Relaxed structures from a DFT study of an ordered monolayer of the phosphonic acid C12H27O3P (R-PO(OH)2 → RPO3H* + H*, R = dodecyl, H* on a surface anion) on bare monoclinic ZrO2(-111)

They can include metastable forms, forms that only their symmetry keeps from distorting, and reference structures, such as a clean host or a free molecule. Many lattices were held, and may come from another functional. Learned potentials proposed many of the starting structures, and made any amorphous part.

A slab (24 C, 54 H, 30 O, 2 P and 12 Zr atoms), relaxed in rev-vdW-DF2 with the first 12 atoms held:
122
Lattice="6.3199 3.705 0 -5.6504 3.705 0 0 0 48" pbc="T T F"
O -3.968 3.232 1
O 5.032 4.147 1.446
O -1.214 4.237 1.537
Zr -2.443 2.347 1.899
O 2.582 4.364 1.926
O 1.8 2.027 2.142
Zr 3.832 2.599 2.155
Zr 0.589 0.353 2.428
Zr 0.657 3.833 2.431
O 0.226 5.848 2.948
O -0.562 2.257 3.149
O -3.377 3.098 3.498
O 3.764 2.951 4.147
O 1.043 3.916 4.528
O 0.243 0.294 4.752
Zr -0.116 5.779 5.093
Zr -0.272 2.3 5.294
O -1.399 4.162 5.259
Zr -3.36 3.545 5.512
O -2.232 1.719 5.561
Zr 2.817 3.847 5.794
O 1.796 1.868 6.051
O 1.662 5.677 6.342
O 4.536 2.956 6.683
O -0.282 2.65 7.361
O -3.037 3.659 7.729
O 2.435 3.7 7.928
Zr 1.433 1.747 8.168
O 0.205 0.136 8.551
Zr 1.981 5.713 8.558
O -0.011 5.109 8.677
Zr 4.529 3.335 8.754
Zr -1.25 3.505 9.01
O -2.313 1.606 9.17
O -2.489 5.42 9.508
O 0.5 2.603 9.843
H -2.489 5.426 10.49
H 0.493 1.944 10.604
O 1.767 5.941 10.737
O 5.004 3.093 10.868
O -1.644 3.672 11.14
P 0.726 6.792 11.559
O 0.626 0.811 11.748
H 2.995 5.494 11.719
O -2.624 1.731 12.459
P -1.744 3.039 12.519
H 0.08 1.832 12.604
O -0.37 2.633 13.139
H -3.452 4.463 13.131
H 0.227 5.039 13.145
C 0.607 6.069 13.226
H -1.884 5.159 13.5
C -2.481 4.24 13.607
H 1.643 5.976 13.594
H 4.389 3.315 13.824
H -0.511 0.58 14.08
C 5.437 3.255 14.17
C -2.676 3.905 15.087
H -3.204 2.941 15.209
H 1.164 1.359 15.266
H 2.637 2.298 15.413
H -1.697 3.787 15.587
C 2.173 1.341 15.716
C -0.185 6.631 15.669
H -0.645 5.649 15.882
H 3.693 4.104 16.044
H 0.863 6.563 16.02
H -1.125 1.305 16.121
C 4.734 4.048 16.42
C 2.047 1.33 17.235
H 0.273 2.559 17.263
H 1.78 3.468 17.3
H -4.114 4.114 17.577
C 1.285 2.567 17.711
H -2.596 5.012 17.694
C 4.7 3.989 17.95
H -1.876 2.419 18.13
H 2.932 5.223 18.107
H 4.213 3.056 18.291
H 5.732 3.958 18.35
C 3.961 5.206 18.518
C 1.162 2.716 19.223
H -0.61 3.953 19.162
H 0.9 4.861 19.16
C 0.401 3.983 19.613
H 0.658 1.829 19.65
H 2.173 2.734 19.676
C 3.887 5.294 20.044
H -4.206 2.827 20.091
H -2.697 3.735 20.09
H 3.397 4.389 20.449
H -1.409 1.591 20.466
C -3.184 2.837 20.517
H -1.5 5.427 21.024
H 0.009 6.339 21.018
C 0.274 4.194 21.12
C -0.492 5.467 21.482
H -0.225 3.318 21.575
H 1.284 4.231 21.572
H 0.602 0.533 22.024
H 2.114 1.439 22.022
C -3.277 2.994 22.037
H -2.258 3.014 22.469
C -4.031 4.257 22.461
H 2.549 5.811 22.474
H 3.259 3.234 22.858
H 4.771 4.134 22.859
C -0.628 5.699 22.986
C 4.259 3.274 23.329
H -1.135 4.831 23.449
H 0.378 5.735 23.445
H -0.272 1.993 23.977
H 1.253 2.902 23.983
C -4.138 4.438 23.976
C 0.756 2.001 24.376
H -4.636 3.553 24.415
H -3.123 4.456 24.413
C 4.112 3.52 24.83
H 3.562 4.453 25.034
H 3.565 2.696 25.317
H 5.096 3.599 25.318
H 0.688 2.107 25.47

A slab (24 C, 54 H, 30 O, 2 P and 12 Zr atoms), relaxed in rev-vdW-DF2 with the first 12 atoms held:
122
Lattice="6.3199 3.705 0 -5.6504 3.705 0 0 0 48" pbc="T T F"
O -3.968 3.232 1
O 5.032 4.147 1.446
O -1.214 4.237 1.537
Zr -2.443 2.347 1.899
O 2.582 4.364 1.926
O 1.8 2.027 2.142
Zr 3.832 2.599 2.155
Zr 0.589 0.353 2.428
Zr 0.657 3.833 2.431
O 0.226 5.848 2.948
O -0.562 2.257 3.149
O -3.377 3.098 3.498
O 3.764 2.949 4.147
O 1.042 3.915 4.529
O 0.243 0.294 4.752
Zr -0.117 5.777 5.094
Zr -0.273 2.299 5.295
O -1.399 4.16 5.262
Zr -3.361 3.543 5.513
O -2.233 1.717 5.56
Zr 2.816 3.845 5.795
O 1.796 1.866 6.052
O 1.662 5.676 6.341
O 4.536 2.955 6.683
O -0.283 2.646 7.362
O -3.037 3.656 7.73
O 2.434 3.698 7.928
Zr 1.432 1.744 8.169
O 0.204 0.133 8.552
Zr 1.981 5.71 8.559
O -0.013 5.106 8.675
Zr 4.529 3.333 8.753
Zr -1.251 3.503 9.013
O -2.312 1.603 9.172
O -2.489 5.417 9.509
O 0.5 2.602 9.846
H -2.491 5.428 10.491
H 0.494 1.943 10.605
O 1.767 5.936 10.732
O 5.005 3.089 10.867
O -1.645 3.668 11.144
P 0.727 6.785 11.557
O 0.629 0.802 11.748
H 3.001 5.48 11.711
P -1.743 3.026 12.519
O 3.699 5.421 12.451
H 0.082 1.818 12.601
O -0.37 2.619 13.138
H 0.222 5.028 13.133
H -3.457 4.44 13.153
C 0.609 6.055 13.22
H -1.889 5.137 13.523
C -2.482 4.215 13.62
H 1.645 5.952 13.585
H 4.398 3.308 13.832
H -0.494 0.561 14.097
C 5.446 3.238 14.175
C -2.663 3.856 15.096
H -3.19 2.891 15.208
H 1.183 1.313 15.308
H 2.66 2.243 15.466
H -1.679 3.729 15.584
C -0.173 6.591 15.669
C -3.456 4.986 15.753
H -0.638 5.608 15.866
H 0.875 6.509 16.015
H 3.714 4.068 16.074
H -1.098 1.258 16.16
C 4.757 3.998 16.444
C 2.077 1.241 17.272
H 0.318 2.49 17.326
H 1.836 3.379 17.381
H -4.09 4.023 17.598
H -2.563 4.906 17.725
C 1.33 2.476 17.774
C 4.73 3.91 17.972
H -1.812 2.341 18.198
H 2.983 5.17 18.154
H 4.232 2.979 18.299
H 5.764 3.858 18.366
C 4.011 5.128 18.566
H -0.539 3.87 19.239
C 1.208 2.6 19.289
H 0.988 4.75 19.256
H 0.686 1.716 19.7
H 2.218 2.593 19.744
C 0.47 3.875 19.695
C 3.935 5.186 20.094
H -4.135 2.751 20.156
H -2.61 3.63 20.176
H -1.363 1.456 20.519
H 3.426 4.283 20.48
C -3.114 2.735 20.586
H -1.415 5.335 21.102
H 0.108 6.221 21.117
C 0.337 4.072 21.203
H -0.181 3.2 21.645
C -0.411 5.354 21.569
H 1.343 4.087 21.663
H 0.685 0.435 22.1
H 2.209 1.319 22.12
C -3.212 2.871 22.108
H -2.195 2.87 22.546
C -3.951 4.138 22.544
H 2.599 5.689 22.53
H 3.342 3.13 22.939
H 4.862 4.016 22.952
C -0.559 5.577 23.074
C 4.34 3.159 23.416
H -1.08 4.712 23.525
H 0.444 5.6 23.542
H -0.191 1.872 24.065
H 1.341 2.77 24.083
C -4.067 4.304 24.061
C 0.836 1.869 24.468
H -4.574 3.419 24.487
H -3.054 4.309 24.505
C 4.186 3.401 24.916
H 3.639 4.336 25.121
H 3.634 2.578 25.398
H 5.168 3.474 25.41
H 0.764 1.968 25.562

A slab (12 C, 27 H, 27 O, 1 P and 12 Zr atoms), relaxed in rev-vdW-DF2 with the first 12 atoms held:
79
Lattice="6.3199 3.705 0 -5.6504 3.705 0 0 0 48" pbc="T T F"
O -3.968 3.232 1
O 5.032 4.147 1.446
O -1.214 4.237 1.537
Zr -2.443 2.347 1.899
O 2.582 4.364 1.926
O 1.8 2.027 2.142
Zr 3.832 2.599 2.155
Zr 0.589 0.353 2.428
Zr 0.657 3.833 2.431
O 0.226 5.848 2.948
O -0.562 2.257 3.149
O -3.377 3.098 3.498
O 3.753 2.943 4.138
O 1.04 3.891 4.527
O 0.259 0.318 4.751
Zr -0.111 5.779 5.075
Zr -0.266 2.303 5.334
O -1.389 4.165 5.29
O -2.226 1.724 5.54
Zr -3.357 3.545 5.511
Zr 2.817 3.86 5.772
O 1.82 1.863 6.124
O 1.658 5.679 6.29
O 4.547 3.001 6.624
O -0.288 2.652 7.423
O -3.01 3.504 7.746
O 2.514 3.806 7.935
Zr 1.486 1.701 8.229
O 0.21 0.136 8.511
O -0.014 5.159 8.471
Zr 1.957 5.748 8.546
Zr 4.494 3.257 8.689
Zr -1.196 3.648 9.027
O -2.407 5.401 9.297
O -2.315 1.691 9.528
O 0.48 2.54 9.872
H 4.011 5.166 10.484
O 1.546 5.526 10.613
H 0.779 2.926 10.716
O 5.041 3.19 10.756
O -0.678 4.373 11.175
P 0.147 5.667 11.325
H -4.803 4.102 12.051
H -3.707 3.074 12.969
C -4.711 3.533 12.994
C 0.542 6.118 13.025
H 1.945 2.355 13.069
H -0.398 6.473 13.483
H 0.881 5.238 13.594
C 0.848 0.829 14.144
H -0.137 1.333 14.105
C 1.96 1.878 14.07
H 3.062 4.425 14.102
H -2.707 5.078 14.142
H 0.887 3.487 15.035
H -2.254 2.85 15.133
C 1.853 2.958 15.145
H -4.758 4.012 15.119
C 3 3.969 15.111
H 3.959 3.435 15.259
H 1.911 5.6 16.022
C -2.299 2.375 16.134
H 1.819 2.481 16.144
H -1.194 4.909 16.159
C 2.873 5.071 16.162
H -1.339 1.84 16.259
H 5.499 3.33 17.148
H -3.373 3.995 17.088
C -2.411 3.459 17.206
C -1.262 4.466 17.173
H 2.818 4.609 17.168
H -0.304 3.935 17.334
H 3.294 2.409 18.038
H -2.451 2.982 18.205
C -1.399 5.587 18.203
C -0.245 6.589 18.153
H 0.715 6.1 18.386
H 5.264 3.707 18.871
H -1.465 5.146 19.214

A slab (12 C, 27 H, 27 O, 1 P and 12 Zr atoms), relaxed in rev-vdW-DF2 with the first 12 atoms held:
79
Lattice="6.3199 3.705 0 -5.6504 3.705 0 0 0 48" pbc="T T F"
O -3.968 3.232 1
O 5.032 4.147 1.446
O -1.214 4.237 1.537
Zr -2.443 2.347 1.899
O 2.582 4.364 1.926
O 1.8 2.027 2.142
Zr 3.832 2.599 2.155
Zr 0.589 0.353 2.428
Zr 0.657 3.833 2.431
O 0.226 5.848 2.948
O -0.562 2.257 3.149
O -3.377 3.098 3.498
O 3.753 2.942 4.139
O 1.04 3.891 4.528
O 0.257 0.314 4.752
Zr -0.112 5.778 5.077
Zr -0.265 2.301 5.331
O -1.39 4.163 5.294
O -2.227 1.721 5.537
Zr -3.358 3.538 5.511
Zr 2.816 3.86 5.775
O 1.822 1.859 6.121
O 1.655 5.676 6.295
O 4.545 3 6.63
O -0.286 2.643 7.417
O -3.019 3.491 7.749
O 2.513 3.808 7.941
Zr 1.486 1.691 8.222
O 0.204 0.13 8.524
O -0.011 5.156 8.476
Zr 1.948 5.745 8.566
Zr 4.489 3.253 8.693
Zr -1.197 3.637 9.019
O -2.407 5.397 9.282
O -2.319 1.685 9.542
O 0.485 2.526 9.859
H 4.037 5.156 10.495
H 0.778 2.885 10.715
O 1.524 5.56 10.656
O 5 3.18 10.794
O -0.699 4.341 11.107
P 0.106 5.643 11.328
H 3.213 5.669 12.696
C 0.334 5.883 13.099
H 0.528 6.959 13.245
H 1.464 4.027 13.338
H -0.656 5.673 13.54
H -0.672 1.775 13.66
C 2.823 5.678 13.73
C 1.429 5.044 13.772
H -3.574 3.04 14.016
H 3.85 3.899 14.409
H 1.673 1.62 14.69
C -1.109 1.855 14.675
C 3.799 4.973 14.671
H 1.148 4.903 14.831
H -1.159 2.94 14.893
H 6.144 3.788 15.499
C -0.193 1.172 15.694
C 1.238 1.707 15.706
H 3.392 5.01 15.702
H -1.641 5.233 15.743
H 1.223 2.79 15.934
H -3.452 3.62 16.46
H -0.631 1.283 16.706
C -3.502 4.699 16.708
C -2.088 5.279 16.756
H 0.669 5.253 16.823
H 3.504 2.651 17.01
H -1.061 3.51 17.464
H 1.696 1.051 17.717
C -1.162 4.575 17.748
C 0.226 5.212 17.836
H 0.123 6.264 18.159
H 1.314 3.426 18.456
C 1.176 4.472 18.776
H -1.629 4.579 18.752
H 2.169 4.948 18.804
H 0.782 4.455 19.805

A slab (12 C, 27 H, 27 O, 1 P and 12 Zr atoms), relaxed in rev-vdW-DF2 with the first 12 atoms held:
79
Lattice="6.3199 3.705 0 -5.6504 3.705 0 0 0 48" pbc="T T F"
O -3.968 3.232 1
O 5.032 4.147 1.446
O -1.214 4.237 1.537
Zr -2.443 2.347 1.899
O 2.582 4.364 1.926
O 1.8 2.027 2.142
Zr 3.832 2.599 2.155
Zr 0.589 0.353 2.428
Zr 0.657 3.833 2.431
O 0.226 5.848 2.948
O -0.562 2.257 3.149
O -3.377 3.098 3.498
O 3.753 2.941 4.14
O 1.039 3.891 4.527
O 0.258 0.314 4.75
Zr -0.113 5.778 5.079
Zr -0.265 2.3 5.328
O -1.389 4.164 5.301
O -2.227 1.722 5.531
Zr -3.359 3.537 5.51
Zr 2.816 3.862 5.776
O 1.824 1.859 6.119
O 1.655 5.677 6.295
O 4.549 3.009 6.631
O -0.288 2.634 7.413
O -3.022 3.487 7.748
O 2.514 3.811 7.938
Zr 1.485 1.69 8.218
O 0.208 0.128 8.535
O -0.014 5.156 8.467
Zr 1.945 5.739 8.573
Zr 4.492 3.256 8.696
Zr -1.203 3.636 9.006
O -2.408 5.404 9.271
O -2.324 1.687 9.549
O 0.489 2.535 9.85
H 4.021 5.167 10.505
H 0.803 2.894 10.698
O 1.514 5.514 10.665
O 5.021 3.179 10.802
O -0.739 4.342 11.07
P 0.091 5.619 11.329
H -0.993 3.305 13.105
C 0.332 5.808 13.11
H 1.151 6.54 13.228
H 1.423 3.937 13.387
H -0.585 6.286 13.496
C 0.622 4.513 13.889
C -0.616 3.633 14.087
H 4.44 4.848 14.086
H -1.422 4.248 14.532
H 0.471 1.82 14.57
H 1.03 4.791 14.879
C -0.373 2.415 14.974
C -1.61 1.522 15.092
H 3.411 2.764 15.137
H -2.472 2.134 15.424
H 5.772 3.455 15.74
H -0.056 2.742 15.985
C 3.669 3.142 16.146
C 4.893 4.051 16.051
H -3.278 4.397 16.154
H 2.793 3.735 16.472
H -0.922 5.063 16.772
H 5.139 4.439 17.059
C -1.797 5.661 17.095
H 2.033 5.989 17.1
C -3.03 4.761 17.171
H 1.749 1.659 17.493
H -1.98 2.978 17.81
C -2.871 3.565 18.109
H -1.55 6.035 18.108
C 2.223 6.355 18.127
H 1.332 6.947 18.403
H 3.25 4.56 18.827
H 1.483 4.509 19.038
H -2.667 3.926 19.135
C 2.365 5.168 19.078
H 2.482 5.508 20.12
